Relaxed point defects in Mn20Co59 (I-4)

Each is one defect in a periodic cell, named by the atoms that it adds and removes. Nearby atoms may have rearranged, and its site needn't be the most stable one. Unless it was free, the lattice is the bulk crystal's, which may come from another functional.

One interstitial H atom (Co59HMn20, net moment 178.6 μB), relaxed in r2SCAN with the lattice free:
80
Lattice="6.3425 -6.3489 5.6931 6.3425 6.3411 5.6842 -6.3469 6.341 5.6893" pbc="T T T"
Co 2.531 -1.26 2.836
Co 1.274 2.519 2.828
Co 3.169 -3.17 4.261
Mn 4.436 -0.639 4.256
Co 1.898 0.631 4.256
Mn -0.639 1.909 4.255
Mn 3.17 3.182 4.255
Co 0.64 4.434 4.266
Co 5.072 -2.542 5.67
Co 2.534 -1.274 5.688
Co -0.002 -0.005 5.691
Co 3.804 1.261 5.679
Co 1.268 2.533 5.685
Co 5.052 3.749 5.698
Co -1.269 3.8 5.692
Co -3.769 5.048 5.688
Co 2.54 5.074 5.706
Co -0.003 6.34 5.69
Mn 4.575 5.744 7.019
Mn -4.61 6.919 6.99
Co 5.725 -4.439 7.127
Mn 3.17 -3.167 7.128
Mn 6.958 -1.919 7.109
Co 4.431 -0.647 7.11
Mn 1.917 0.635 7.11
Co -0.636 1.896 7.118
Mn 5.72 1.892 7.113
Co 3.171 3.172 7.112
Mn 0.633 4.435 7.115
Co 6.98 4.427 7.111
Co -1.916 5.699 7.115
Co 1.898 6.981 7.121
Co 5.066 -2.529 8.549
Co 8.857 -1.282 8.515
Co 0.01 0.004 8.479
Co 6.341 -0.011 8.531
Co 3.82 1.266 8.521
Co 1.257 2.533 8.536
Co 7.616 2.513 8.544
Co 5.07 3.81 8.521
Co 2.569 5.083 8.506
Co -0.006 6.339 8.53
Co -2.584 7.595 8.501
Co 3.793 7.598 8.532
Co 2.518 -1.276 8.55
Co -1.261 3.766 8.557
Co 6.343 6.321 8.59
Co 1.248 8.917 8.559
Co 10.789 -0.661 9.943
Mn 3.18 3.163 9.94
Co 0.636 4.43 9.947
Co 4.439 5.705 9.948
Co -0.648 8.248 9.945
Co 3.16 9.512 9.948
Mn 4.437 -0.63 9.956
Co 1.908 0.632 9.952
Mn 8.248 0.611 9.953
Mn -0.585 1.77 10.047
Co 5.701 1.899 9.958
Mn 6.977 4.416 9.954
Mn 1.894 6.975 9.95
Mn 0.569 10.944 10.069
Co 3.787 1.255 11.392
Co 10.093 1.292 11.38
Co 7.609 2.526 11.385
Co 1.303 2.578 11.361
Co 5.071 3.799 11.38
Co 2.535 5.072 11.37
Co -0.006 6.335 11.371
Co 3.803 7.606 11.374
Co 1.257 8.889 11.359
H 11.641 0.657 11.501
Mn 5.699 1.892 12.804
Co 3.166 3.159 12.802
Co 6.972 4.436 12.808
Mn 4.426 5.701 12.81
Co 1.901 6.975 12.797
Mn 3.161 9.503 12.804
Co 5.086 3.795 14.228
Co 3.812 7.614 14.225
